Relaxed structures from a DFT study of C on Zn's site in Zn2SnO4 (P4122)

They can include metastable forms and reference structures, such as a clean host or a free molecule. Learned potentials proposed many of the starting structures, and made any amorphous part.

A periodic cell (CO64Sn16Zn31, charge +2), relaxed in r2SCAN:
112
Lattice="6.133 6.133 -8.6148 6.133 -6.133 -8.6148 -6.133 6.133 -8.6148" pbc="T T T"
O 5.979 4.612 -23.595
Zn 4.498 6.102 -23.474
O 4.518 3.17 -21.576
O 7.684 3.204 -21.461
Zn 6.098 4.737 -21.491
O 4.524 6.047 -21.503
Sn 3.017 4.636 -21.448
Sn 7.524 3.069 -19.393
O 2.875 4.531 -19.414
O 6.164 4.572 -19.431
O 2.831 1.5 -19.267
O 6.181 1.537 -19.309
O 9.073 1.579 -19.325
O 2.934 7.731 -19.303
Zn 4.545 4.597 -18.296
O 7.86 0.078 -17.281
Sn 9.245 1.557 -17.289
O 7.694 2.936 -17.327
O 1.631 3.001 -17.306
O 1.559 6.235 -17.285
O 1.571 9.089 -17.327
O 4.449 0.089 -17.187
Zn 6.142 1.349 -17.235
Sn 3.044 1.559 -17.236
O 4.59 2.94 -17.156
O 4.566 6.216 -17.18
Sn 3.071 7.584 -17.237
O 1.177 0.164 -17.069
O 11.182 0.191 -17.148
C 0.042 0.611 -16.628
Zn 1.609 4.614 -16.18
Zn 1.501 10.454 -15.956
O 0.016 1.359 -15.546
O 9.437 1.544 -15.212
O 3.221 1.594 -15.179
O 6.1 1.556 -15.164
Sn -1.432 3.128 -15.195
O 3.193 7.744 -15.169
O 6.053 -1.526 -15.053
Zn 4.733 0.018 -15.094
Sn 4.749 3.087 -15.099
Zn -1.354 6.152 -15.081
Zn 4.767 6.151 -15.096
O -0.055 7.734 -15.126
O 3.166 -1.561 -14.995
O -0.015 4.53 -15.043
O 3.235 4.557 -15.01
O 6.103 4.583 -15.049
Sn -1.476 9.185 -15.03
O 9.305 -1.575 -14.946
Zn 7.693 1.541 -14.002
Zn 1.565 7.67 -13.993
Zn 1.85 1.555 -13.823
O -1.523 3.147 -13.115
O 4.541 -2.896 -13.035
O 4.525 -0.037 -12.999
O 4.57 3.196 -13.03
Zn 6.162 4.75 -12.982
O -1.545 6.05 -12.992
O 4.588 6.066 -13.012
Sn 3.054 -1.444 -12.914
Zn 6.119 -1.354 -12.937
O 1.536 -0.068 -12.88
O 7.703 -0.058 -12.87
O 7.75 3.188 -12.869
Zn 0.016 4.74 -12.931
Sn 3.093 4.705 -12.949
O 1.579 6.055 -12.874
O 7.662 -2.932 -12.805
O 1.598 3.207 -12.836
Zn -1.554 1.579 -11.824
Zn 4.597 1.56 -11.846
Zn -1.598 7.636 -11.808
O 2.879 -1.562 -10.861
O -3.197 4.58 -10.88
O 2.97 4.568 -10.861
O 6.239 4.592 -10.861
O 6.143 -1.505 -10.837
Zn 1.356 0.004 -10.751
Zn 7.495 0.017 -10.76
Sn 1.443 3.085 -10.754
Sn 7.604 3.085 -10.795
O 0.077 4.587 -10.818
Zn 1.41 6.142 -10.78
Sn 7.436 -3.061 -10.705
O 0.069 1.588 -10.721
O 2.942 1.605 -10.687
O 6.198 1.615 -10.714
Zn 4.637 4.4 -9.829
Zn 4.531 -1.473 -9.729
Zn -1.566 4.593 -9.704
O 1.567 0.088 -8.681
O 1.585 2.954 -8.697
O 4.481 -3.095 -8.577
Zn -0.003 1.4 -8.618
Zn 6.133 1.408 -8.62
Sn 3.059 1.459 -8.609
O 4.569 0.104 -8.55
O -1.589 2.954 -8.542
O 4.547 2.975 -8.501
Zn 1.571 -1.527 -7.571
Zn 1.551 4.583 -7.536
O -0.065 1.593 -6.53
O 3.192 1.586 -6.54
Sn -1.436 3.089 -6.48
O 3.22 -1.564 -6.41
Zn 1.534 1.581 -5.381
Sn 3.091 -1.455 -4.342
O 1.593 -0.085 -4.339
Zn -1.558 1.572 -3.305
Zn 1.294 0.085 -2.326
O 0.021 1.56 -2.221

A periodic cell (CO64Sn16Zn31), relaxed in r2SCAN:
112
Lattice="6.133 6.133 -8.6148 6.133 -6.133 -8.6148 -6.133 6.133 -8.6148" pbc="T T T"
O 6.037 4.576 -23.544
Zn 4.79 6.195 -23.462
O 4.519 3.179 -21.568
Sn 3.037 4.687 -21.492
Zn 6.115 4.729 -21.452
O 4.548 6.04 -21.452
O 7.702 3.184 -21.429
Sn 7.558 3.064 -19.36
O 2.871 4.543 -19.447
O 6.177 4.553 -19.386
O 2.832 1.512 -19.265
O 6.196 1.54 -19.299
O 9.1 1.577 -19.298
O 2.951 7.738 -19.317
Zn 4.521 4.557 -18.298
O 7.851 0.076 -17.281
O 11.141 0.074 -17.276
O 7.711 2.9 -17.306
O 1.704 3.089 -17.328
O 1.558 6.243 -17.297
Sn 3.07 7.589 -17.254
O 1.574 9.091 -17.349
O 1.136 0.073 -17.184
O 4.42 0.075 -17.182
Zn 6.134 1.356 -17.231
Sn 2.959 1.507 -17.214
Sn 9.309 1.508 -17.25
O 4.561 2.898 -17.157
O 4.559 6.201 -17.191
Zn 0.004 7.558 -17.231
Zn 1.596 4.641 -16.154
Zn 1.47 10.589 -16.074
O 6.076 1.539 -15.163
O 9.44 1.511 -15.198
O 3.171 1.574 -15.163
O 3.193 7.738 -15.182
O 6.051 -1.53 -15.065
Zn 4.702 0.012 -15.092
Sn -1.311 3.068 -15.131
Sn 4.712 3.062 -15.104
O 6.093 4.553 -15.076
Zn -1.358 6.145 -15.077
Zn 4.768 6.131 -15.112
O -0.057 7.732 -15.123
O 3.146 -1.563 -15.008
O 9.364 -1.533 -14.967
O -0.005 4.613 -15.011
O 3.232 4.557 -14.996
Sn -1.458 9.205 -15.025
O -0.069 1.549 -14.82
Zn 7.728 1.534 -14.059
Zn 1.56 7.68 -13.998
Zn 1.598 1.567 -13.899
O 4.529 -2.895 -13.051
O 4.539 -0.051 -12.998
O -1.539 3.236 -13.016
O 4.571 3.184 -13.036
Sn -3.03 4.686 -12.971
Zn 6.158 4.732 -13.011
O -1.548 6.091 -12.968
O 4.584 6.062 -13.033
Sn 3.043 -1.435 -12.917
Zn 6.122 -1.356 -12.941
O 7.688 -0.042 -12.879
O 7.752 3.18 -12.895
Sn 3.096 4.698 -12.928
Zn 0.016 4.775 -12.905
O 7.679 -2.894 -12.834
O 1.555 -0.071 -12.815
O 1.609 3.237 -12.799
O 1.6 6.082 -12.849
Zn 4.58 1.549 -11.851
Zn -1.517 1.605 -11.855
Zn 4.537 7.701 -11.949
Zn -1.589 7.667 -11.788
O -3.224 4.599 -10.882
O 6.238 4.578 -10.918
O 2.907 -1.574 -10.849
O 6.144 -1.52 -10.836
Zn 7.499 0.013 -10.77
Sn 7.599 3.071 -10.821
O 0.089 4.603 -10.782
O 2.996 4.572 -10.837
Zn 1.438 6.147 -10.757
Sn 7.452 -3.064 -10.717
Zn 1.372 -0.002 -10.736
O 0.087 1.595 -10.696
O 2.947 1.605 -10.665
O 6.196 1.599 -10.725
Sn 1.459 3.098 -10.74
Zn 4.672 4.454 -9.774
Zn 4.543 -1.492 -9.693
Zn -1.575 4.604 -9.717
O 1.581 0.069 -8.655
O 1.596 2.956 -8.676
C 6.136 -5.319 -8.619
Zn 0.004 1.375 -8.616
Sn 3.071 1.454 -8.595
O -1.587 2.956 -8.558
O 4.434 -3.046 -8.52
O 4.583 0.11 -8.55
O 4.568 2.957 -8.499
Zn 1.616 -1.576 -7.548
Zn 1.581 4.605 -7.517
O -0.078 1.594 -6.536
O 3.192 1.605 -6.531
Sn -1.45 3.096 -6.495
O 3.268 -1.591 -6.401
Zn 1.53 1.607 -5.378
O 1.593 -0.092 -4.397
Zn 1.349 0.065 -2.387
O 0.075 1.552 -2.423

A periodic cell (CO64Sn16Zn31, charge +1, atomic moments summing to 0.7 μB), relaxed in r2SCAN:
112
Lattice="6.133 6.133 -8.6148 6.133 -6.133 -8.6148 -6.133 6.133 -8.6148" pbc="T T T"
O 6.026 4.595 -23.578
Zn 4.749 6.199 -23.443
O 4.523 3.184 -21.581
Sn 3.035 4.67 -21.48
Zn 6.114 4.737 -21.468
O 4.54 6.044 -21.455
O 7.697 3.198 -21.441
Sn 7.549 3.07 -19.374
O 2.878 4.538 -19.43
O 6.181 4.568 -19.405
O 2.852 1.523 -19.266
O 6.191 1.547 -19.301
O 9.091 1.584 -19.298
O 2.938 7.739 -19.304
Zn 4.546 4.594 -18.299
O 7.838 0.086 -17.276
O 11.129 0.101 -17.285
O 7.693 2.937 -17.313
O 1.645 3.025 -17.307
O 1.563 6.242 -17.293
O 1.576 9.099 -17.339
O 1.149 0.101 -17.169
O 4.434 0.085 -17.186
C 0.005 0.69 -17.221
Zn 6.134 1.352 -17.231
Sn 3.029 1.555 -17.219
Sn 9.243 1.555 -17.245
O 4.578 2.938 -17.151
O 4.563 6.218 -17.184
Sn 3.072 7.595 -17.24
Zn 1.598 4.632 -16.162
Zn 1.5 10.514 -16.003
O 6.081 1.547 -15.161
O 9.422 1.522 -15.197
O 3.184 1.585 -15.166
O 3.193 7.74 -15.172
Zn 4.712 0.016 -15.085
Sn -1.317 3.071 -15.138
Sn 4.724 3.07 -15.09
O 6.093 4.567 -15.058
Zn -1.352 6.147 -15.082
Zn 4.768 6.143 -15.098
O -0.056 7.744 -15.127
O 3.166 -1.562 -14.994
O 6.053 -1.533 -15.049
O 9.354 -1.527 -14.96
O -0.047 1.515 -15.041
O -0.005 4.606 -15.02
O 3.236 4.567 -15.004
Sn -1.462 9.213 -15.038
Zn 7.715 1.531 -14.037
Zn 1.56 7.681 -13.994
Zn 1.569 1.564 -13.949
O 4.543 -2.906 -13.031
O 4.546 -0.054 -12.992
O -1.536 3.203 -13.038
O 4.576 3.2 -13.023
Zn 6.159 4.739 -12.996
O -1.555 6.077 -12.978
O 4.586 6.065 -13.007
Sn 3.054 -1.434 -12.908
Zn 6.124 -1.361 -12.931
O 7.694 -0.055 -12.869
O 7.749 3.184 -12.881
Sn 3.085 4.699 -12.942
Zn 0.014 4.77 -12.914
O 1.592 6.078 -12.856
O 7.676 -2.927 -12.811
O 1.554 -0.068 -12.844
O 1.597 3.226 -12.817
Zn 4.581 1.55 -11.856
Zn -1.543 1.598 -11.828
Zn -1.575 7.665 -11.813
O -3.214 4.604 -10.889
O 2.974 4.571 -10.854
O 6.248 4.597 -10.885
O 2.903 -1.566 -10.845
O 6.143 -1.525 -10.825
Zn 1.373 0.012 -10.752
Zn 7.49 0.015 -10.765
Sn 1.449 3.088 -10.754
Sn 7.601 3.08 -10.809
O 0.085 4.6 -10.797
Zn 1.427 6.15 -10.763
Sn 7.457 -3.061 -10.709
O 0.073 1.592 -10.701
O 2.948 1.608 -10.676
O 6.194 1.612 -10.72
Zn 4.641 4.38 -9.847
Zn 4.539 -1.502 -9.684
Zn -1.567 4.599 -9.713
O 1.576 0.086 -8.665
O 1.595 2.962 -8.689
O 4.574 0.109 -8.553
Zn 0.003 1.396 -8.616
Zn 6.135 1.414 -8.616
Sn 3.067 1.464 -8.608
O 4.494 -3.11 -8.54
O -1.589 2.962 -8.544
O 4.564 2.966 -8.509
Zn 1.596 -1.539 -7.55
Zn 1.572 4.599 -7.519
O -0.066 1.592 -6.531
O 3.202 1.606 -6.544
Sn -1.442 3.089 -6.478
O 3.262 -1.596 -6.418
Zn 1.551 1.599 -5.405
Sn 3.105 -1.464 -4.369
O 1.601 -0.089 -4.394
Zn -1.558 1.565 -3.288
Zn 1.39 0.069 -2.405
O 0.056 1.518 -2.2

A periodic cell (CO64Sn16Zn31, charge +2), relaxed in r2SCAN:
112
Lattice="6.133 6.133 -8.6148 6.133 -6.133 -8.6148 -6.133 6.133 -8.6148" pbc="T T T"
O 6.047 4.584 -23.655
Zn 4.646 6.02 -23.713
O 4.57 3.214 -21.617
O 4.557 6.082 -21.639
Sn 3.072 4.689 -21.53
Zn 6.141 4.77 -21.535
O 7.727 3.133 -21.432
Zn 4.569 7.678 -20.487
O 2.929 4.558 -19.462
Sn 7.574 3.038 -19.376
O 6.166 4.497 -19.375
O 6.188 1.524 -19.29
O 9.068 1.519 -19.27
O 2.921 1.582 -19.277
O 2.927 7.733 -19.325
Zn 4.551 4.578 -18.292
O 7.699 0.043 -17.254
O 1.526 2.933 -17.322
O 7.729 2.902 -17.276
O 1.572 6.22 -17.313
Sn 3.072 7.596 -17.254
O 1.579 9.084 -17.328
O 10.699 0.042 -17.153
O 1.503 0.086 -17.249
Sn 2.981 1.446 -17.222
Zn 6.115 1.36 -17.226
Sn 9.194 1.426 -17.204
O 4.559 6.202 -17.189
O 4.488 0.092 -17.073
O 4.458 2.883 -17.042
Zn 1.564 4.625 -16.203
Zn 1.556 10.705 -16.125
O 3.202 7.71 -15.176
Zn 4.847 -0.077 -15.054
O 6.027 1.567 -15.107
O 9.472 1.551 -15.12
Sn 4.771 3.147 -15.052
Zn -1.387 6.155 -15.095
Zn 4.766 6.172 -15.1
O -0.047 7.694 -15.142
Sn -1.426 9.177 -15.068
O 3.215 -1.56 -14.996
Sn -1.395 3.113 -15.04
O -0.032 4.599 -15.016
O 3.237 4.593 -15.024
O 6.124 4.619 -15.029
O 2.687 1.844 -14.946
O 0.44 1.814 -14.79
C 1.582 2.168 -14.309
Zn 7.707 1.556 -13.964
Zn 1.564 7.689 -14.011
O 1.661 2.935 -13.233
O 4.557 -2.909 -13.017
O 4.566 -0.052 -13.023
O -1.54 3.239 -13.001
O 4.56 3.226 -13.023
Sn 3.109 4.732 -12.974
O -1.602 6.119 -12.981
O 4.575 6.107 -12.986
Sn 3.047 -1.433 -12.909
Zn 6.127 -1.396 -12.911
O 7.702 -0.068 -12.884
O 7.721 3.218 -12.854
Zn 6.152 4.821 -12.916
Zn -0.069 4.867 -12.91
O 1.56 6.007 -12.891
O 7.726 -2.928 -12.843
O 1.545 -0.156 -12.757
Zn 4.557 1.539 -11.872
Zn -1.561 7.725 -11.826
O 2.875 4.465 -10.953
O 0.071 4.535 -10.871
O -3.206 4.585 -10.856
O 6.199 -4.565 -10.779
Sn 7.568 -3.052 -10.79
O 2.973 -1.666 -10.813
O 6.199 -1.558 -10.826
Zn 1.355 -0.043 -10.78
Zn 7.502 0.024 -10.788
Sn 7.559 3.081 -10.777
O 6.183 4.591 -10.833
Zn 1.4 6.112 -10.758
O 0.04 1.561 -10.732
O 2.922 1.6 -10.706
O 6.179 1.586 -10.739
Sn 1.406 3.017 -10.728
Zn 4.599 -1.569 -9.688
Zn 4.576 4.535 -9.702
Zn -1.579 4.588 -9.679
Zn 6.076 -4.789 -8.783
O 1.574 0.064 -8.706
O 1.581 2.912 -8.698
O 4.579 0.05 -8.572
Zn 0 1.362 -8.609
Sn 3.082 1.423 -8.63
Zn 6.137 1.393 -8.633
O 4.661 -3.282 -8.463
O -1.568 2.95 -8.54
O 4.552 2.927 -8.537
Zn 1.595 -1.532 -7.57
Zn 1.565 4.534 -7.534
O 3.211 1.566 -6.56
O -0.055 1.576 -6.528
Sn -1.446 3.062 -6.463
O 3.228 -1.582 -6.389
O -0.031 4.527 -6.404
O 3.193 4.522 -6.378
Zn 1.563 1.576 -5.403
Sn 3.06 -1.418 -4.317
O 1.579 -0.04 -4.268
Zn -1.582 1.602 -3.253
Zn 1.404 0.007 -2.185

A periodic cell (CO160Sn40Zn79, charge +2), relaxed in r2SCAN:
280
Lattice="6.133 12.266 -8.6148 6.133 12.266 8.6148 12.266 -6.133 -8.6148" pbc="T T T"
C 18.459 6.739 -16.599
O 18.434 7.485 -15.521
Zn 16.766 6.084 -14.867
O 16.857 9.26 -13.102
O 16.805 3.176 -12.978
Sn 15.306 4.637 -12.85
O 13.846 6.05 -12.867
O 16.814 6.043 -12.894
Zn 18.409 10.857 -12.926
O 13.863 9.305 -12.846
O 19.985 9.315 -12.838
Zn 16.842 7.701 -11.799
O 15.207 10.653 -10.871
Zn 13.643 -0.008 -10.765
O 15.176 4.528 -10.807
O 12.316 4.558 -10.819
Zn 13.629 6.118 -10.751
Sn 13.692 9.188 -10.767
O 12.318 10.69 -10.82
O 18.452 10.676 -10.841
Zn 19.766 12.252 -10.774
O 12.304 1.55 -10.7
O 15.182 1.566 -10.677
Sn 13.669 3.044 -10.739
O 12.323 7.687 -10.713
O 15.187 7.7 -10.685
O 18.471 7.687 -10.714
Sn 19.839 9.193 -10.748
O 18.461 13.82 -10.722
O 21.343 13.845 -10.681
Zn 10.701 4.565 -9.684
Zn 16.841 4.56 -9.664
Zn 10.688 10.71 -9.703
Zn 16.839 10.703 -9.694
O 13.83 0.067 -8.661
O 13.836 2.912 -8.679
O 13.829 6.184 -8.665
O 13.836 9.049 -8.7
O 7.705 9.052 -8.692
O 13.8 12.315 -8.679
O 19.955 12.312 -8.678
O 19.986 15.188 -8.702
Zn 12.264 1.372 -8.598
Sn 15.337 1.427 -8.609
O 16.835 6.19 -8.566
Sn 9.211 7.546 -8.611
Zn 12.27 7.502 -8.608
Zn 18.404 7.504 -8.603
Sn 15.33 7.557 -8.615
O 10.545 12.327 -8.555
O 16.819 12.318 -8.572
Zn 12.227 13.609 -8.625
Zn 18.385 13.635 -8.623
Sn 15.315 13.687 -8.616
Sn 21.454 13.676 -8.613
O 10.696 0.065 -8.527
O 10.692 2.928 -8.515
O 10.707 6.182 -8.548
O 10.674 9.065 -8.525
O 16.817 9.053 -8.546
O 16.816 15.181 -8.54
O 7.323 12.423 -8.426
Zn 13.878 -1.538 -7.548
Zn 7.693 4.563 -7.524
Zn 13.816 4.566 -7.54
Zn 13.81 10.698 -7.55
Zn 19.959 10.701 -7.527
Zn 19.944 16.824 -7.548
Zn 7.65 10.421 -7.321
O 9.436 -4.602 -6.588
Sn 10.818 -3.01 -6.556
O 15.471 7.707 -6.55
O 15.466 13.841 -6.551
O 9.341 13.854 -6.556
O 9.341 1.573 -6.531
O 12.209 1.553 -6.494
O 15.481 1.561 -6.537
Zn 17.026 6.127 -6.476
O 6.075 7.706 -6.508
O 9.323 7.716 -6.54
O 12.203 7.684 -6.51
O 18.329 7.705 -6.521
Sn 10.838 9.183 -6.455
Sn 16.957 9.208 -6.48
Zn 10.862 12.26 -6.469
Zn 17.015 12.266 -6.469
O 12.198 13.809 -6.528
O 18.337 13.829 -6.527
O 21.587 13.831 -6.542
Sn 10.876 15.345 -6.459
Sn 16.963 15.328 -6.471
Zn 17.023 18.39 -6.46
O 9.321 -1.585 -6.384
O 12.247 -1.624 -6.416
Zn 10.895 0.012 -6.443
Sn 10.837 3.061 -6.446
O 9.34 4.548 -6.363
O 15.472 4.536 -6.392
O 6.071 4.556 -6.398
O 12.213 4.556 -6.39
Zn 10.888 6.114 -6.448
Sn 4.667 9.162 -6.427
O 5.988 10.724 -6.368
O 9.31 10.668 -6.351
O 12.178 10.707 -6.421
O 15.453 10.692 -6.399
O 18.333 10.705 -6.418
O 12.235 16.839 -6.396
O 15.478 16.82 -6.381
O 18.347 16.828 -6.418
O 21.58 16.804 -6.345
Zn 7.69 1.543 -5.383
Zn 13.836 1.547 -5.386
Zn 7.69 7.642 -5.36
Zn 13.832 7.679 -5.395
Zn 13.827 13.822 -5.394
Zn 19.932 13.797 -5.375
Zn 19.944 19.929 -5.365
Zn 7.964 13.794 -5.207
O 10.711 -0.102 -4.365
O 4.542 3.176 -4.376
O 10.695 3.188 -4.374
O 16.836 3.197 -4.393
O 4.557 6.048 -4.356
O 16.844 6.048 -4.389
O 10.7 6.055 -4.351
O 10.694 9.322 -4.384
O 16.801 9.359 -4.419
O 10.662 12.211 -4.372
O 16.816 12.213 -4.374
O 10.684 15.448 -4.392
O 16.825 15.469 -4.399
O 10.719 18.331 -4.353
O 16.843 18.333 -4.364
Sn 9.205 -1.466 -4.316
Zn 6.135 -1.379 -4.309
O 7.71 -0.085 -4.255
O 13.835 -0.082 -4.258
Zn 6.126 4.727 -4.3
Sn 9.2 4.675 -4.292
Sn 15.34 4.689 -4.33
Zn 12.272 4.753 -4.296
Zn 6.117 10.839 -4.253
Sn 9.207 10.795 -4.269
Sn 15.316 10.84 -4.331
Zn 12.254 10.904 -4.318
Zn 18.389 10.895 -4.318
O 7.682 12.168 -4.251
O 13.812 12.208 -4.263
Sn 9.219 16.964 -4.297
Zn 12.286 17.019 -4.299
Sn 15.337 16.961 -4.308
Zn 18.392 17.003 -4.305
O 7.705 3.184 -4.214
O 13.859 3.197 -4.218
O 7.697 6.047 -4.238
O 13.848 6.067 -4.246
O 7.699 9.322 -4.217
O 13.831 9.332 -4.239
O 19.958 9.334 -4.211
O 19.962 12.197 -4.247
O 19.957 15.442 -4.201
O 13.844 15.468 -4.223
O 13.845 18.344 -4.243
Zn 16.851 7.7 -3.316
Zn 4.544 1.536 -3.214
Zn 10.697 1.53 -3.223
Zn 4.566 7.645 -3.205
Zn 10.719 7.663 -3.219
Zn 10.725 13.814 -3.208
Zn 16.835 13.823 -3.237
Zn 10.723 19.948 -3.239
Zn 16.848 19.946 -3.235
O 15.168 10.694 -2.257
Zn 7.504 -0.009 -2.167
Sn 13.703 3.053 -2.156
O 2.904 4.522 -2.227
O 9.06 4.532 -2.226
O 15.23 4.548 -2.238
O 6.185 4.553 -2.205
O 12.36 4.576 -2.186
Zn 13.69 6.13 -2.157
O 18.433 7.697 -2.228
Sn 13.682 9.205 -2.18
O 6.193 10.675 -2.189
O 9.054 10.673 -2.216
O 12.309 10.7 -2.22
O 18.424 10.734 -2.218
Zn 13.643 12.267 -2.155
O 9.063 16.812 -2.234
O 12.329 16.832 -2.203
O 15.196 16.822 -2.237
Zn 13.644 18.398 -2.153
Sn 13.73 21.468 -2.162
O 6.163 1.547 -2.086
O 9.044 1.552 -2.074
Sn 7.55 3.047 -2.147
Zn 7.51 6.109 -2.141
O 6.193 7.676 -2.091
O 9.073 7.697 -2.072
O 12.352 7.673 -2.089
O 15.23 7.708 -2.089
Sn 7.567 9.171 -2.134
Sn 19.738 9.195 -2.122
Zn 7.504 12.241 -2.116
O 9.058 13.83 -2.073
O 12.331 13.831 -2.094
O 15.197 13.842 -2.062
Sn 13.706 15.331 -2.15
O 12.329 19.991 -2.083
O 15.203 19.982 -2.061
O 2.84 1.498 -2.036
Zn 16.889 4.35 -1.228
Zn 4.559 4.584 -1.092
Zn 10.712 4.56 -1.083
Zn 10.714 10.697 -1.058
Zn 16.812 10.782 -1.116
Zn 10.719 16.827 -1.064
O 7.701 2.912 -0.083
O 1.634 3.001 -0.088
O 7.726 6.181 -0.054
Sn 15.397 7.677 -0.059
O 7.73 9.038 -0.074
O 13.84 9.06 -0.098
O 13.835 12.327 -0.058
O 7.715 15.186 -0.075
O 13.843 15.195 -0.078
Sn 3.033 1.544 0.001
O 10.749 6.186 0.045
O 14.032 6.191 -0.046
Zn 6.15 7.489 0.01
Zn 12.32 7.482 0.002
Sn 9.23 7.551 -0.006
O 7.705 12.317 -0.045
Zn 12.269 13.643 0.006
Sn 9.205 13.691 0.005
Sn 15.331 13.708 0.011
O 13.837 18.451 -0.049
Zn 12.271 19.746 0.005
O 4.579 2.934 0.087
O 4.57 6.183 0.059
O 17.335 6.329 0.111
O 4.562 9.041 0.081
O 10.714 9.045 0.082
O 16.757 9.167 0.056
O 10.706 12.319 0.055
O 10.691 15.186 0.09
O 10.701 18.455 0.064
O 10.678 21.335 0.109
Zn 7.706 4.563 1.066
Zn 7.709 10.691 1.076
Zn 13.803 10.721 1.062
O 6.085 7.69 2.101
O 9.366 7.69 2.067
O 12.244 7.684 2.081
Sn 4.703 9.185 2.145
Sn 10.851 9.184 2.149
O 9.34 13.833 2.072
O 12.206 13.819 2.104
Zn 4.767 6.133 2.158
O 6.075 10.683 2.176
O 9.357 10.667 2.229
O 12.214 10.69 2.214
Zn 10.886 12.257 2.154
Sn 10.83 15.318 2.166
O 9.337 16.809 2.247
Zn 10.879 18.373 2.167
O 3.232 4.547 2.251
Zn 7.707 7.677 3.217
Zn 7.683 13.85 3.217
O 10.702 9.327 4.223
Zn 6.149 10.859 4.243
Sn 9.211 10.819 4.296
O 7.704 12.181 4.277
O 10.7 12.197 4.262
Sn 9.184 16.935 4.325
O 7.726 9.326 4.385
Zn 7.417 12.343 6.294
O 6.232 10.713 6.392
O 9.031 10.725 6.383

A periodic cell (CO64Sn16Zn31, charge +2), relaxed in HSE06:
112
Lattice="6.133 6.133 -8.6148 6.133 -6.133 -8.6148 -6.133 6.133 -8.6148" pbc="T T T"
O 5.973 4.597 -23.593
Zn 4.489 6.101 -23.481
O 4.51 3.17 -21.588
Sn 3.021 4.632 -21.46
Zn 6.101 4.731 -21.496
O 4.521 6.038 -21.511
O 7.694 3.201 -21.447
Sn 7.537 3.068 -19.392
O 2.882 4.523 -19.435
O 6.181 4.566 -19.433
O 2.833 1.506 -19.257
O 6.196 1.547 -19.313
O 9.076 1.587 -19.309
O 2.941 7.737 -19.291
Zn 4.551 4.604 -18.304
O 7.863 0.092 -17.276
Sn 9.231 1.568 -17.285
O 7.693 2.942 -17.334
O 1.65 3.013 -17.329
O 1.571 6.246 -17.285
O 1.578 9.089 -17.336
O 4.442 0.105 -17.193
Zn 6.14 1.363 -17.238
Sn 3.048 1.57 -17.237
O 4.559 6.228 -17.184
Sn 3.074 7.594 -17.235
O 11.197 0.223 -17.124
O 4.581 2.947 -17.147
O 1.169 0.192 -17.04
C 0.044 0.628 -16.604
Zn 1.603 4.615 -16.18
Zn 1.497 10.457 -15.959
O 0.009 1.367 -15.537
O 3.219 1.604 -15.19
O 6.084 1.564 -15.163
O 9.431 1.555 -15.22
Sn -1.451 3.136 -15.18
O 3.186 7.749 -15.179
O 6.035 -1.536 -15.058
Zn 4.723 0.016 -15.1
Sn 4.738 3.085 -15.097
Zn -1.365 6.152 -15.077
Zn 4.755 6.151 -15.094
O -0.07 7.736 -15.12
O 3.162 -1.572 -14.984
O -0.031 4.522 -15.048
O 3.23 4.546 -14.996
O 6.084 4.577 -15.047
Sn -1.48 9.185 -15.03
O 9.305 -1.579 -14.945
Zn 7.675 1.539 -13.991
Zn 1.559 7.667 -13.988
Zn 1.84 1.546 -13.835
O -1.534 3.147 -13.118
O 4.534 -2.899 -13.048
O 4.522 -0.052 -13
O 4.563 3.193 -13.039
Zn 6.157 4.744 -12.982
O -1.552 6.037 -12.986
O 4.574 6.051 -13.007
Sn 3.057 -1.453 -12.914
Zn 6.117 -1.365 -12.938
O 1.551 -0.08 -12.88
O 7.707 -0.073 -12.874
O 7.756 3.187 -12.855
Zn 0.015 4.73 -12.931
Sn 3.089 4.693 -12.945
O 1.584 6.041 -12.875
O 7.676 -2.929 -12.804
O 1.606 3.198 -12.828
Zn -1.545 1.574 -11.823
Zn 4.604 1.552 -11.849
Zn -1.589 7.64 -11.813
O 2.888 -1.572 -10.87
O -3.192 4.564 -10.895
O 2.975 4.556 -10.87
O 6.254 4.584 -10.857
O 6.158 -1.515 -10.832
Zn 1.37 0.002 -10.751
Zn 7.505 0.013 -10.761
Sn 1.455 3.083 -10.756
Sn 7.613 3.08 -10.792
O 0.095 4.579 -10.815
Zn 1.42 6.142 -10.78
Sn 7.449 -3.062 -10.717
O 0.087 1.591 -10.724
O 2.949 1.612 -10.675
O 6.213 1.618 -10.717
Zn 4.644 4.38 -9.839
Zn 4.541 -1.475 -9.722
Zn -1.564 4.598 -9.707
O 1.573 0.101 -8.678
O 1.594 2.955 -8.708
O 4.458 -3.087 -8.552
Zn -0.004 1.41 -8.619
Zn 6.136 1.406 -8.618
Sn 3.061 1.465 -8.61
O 4.563 0.115 -8.549
O -1.595 2.958 -8.535
O 4.544 2.972 -8.492
Zn 1.555 -1.518 -7.569
Zn 1.544 4.586 -7.537
O 3.19 1.597 -6.551
O -0.081 1.598 -6.527
Sn -1.45 3.085 -6.483
O 3.206 -1.57 -6.398
Zn 1.528 1.579 -5.384
Sn 3.093 -1.462 -4.343
O 1.599 -0.098 -4.341
Zn -1.559 1.57 -3.305
Zn 1.294 0.092 -2.336
O 0.041 1.574 -2.255
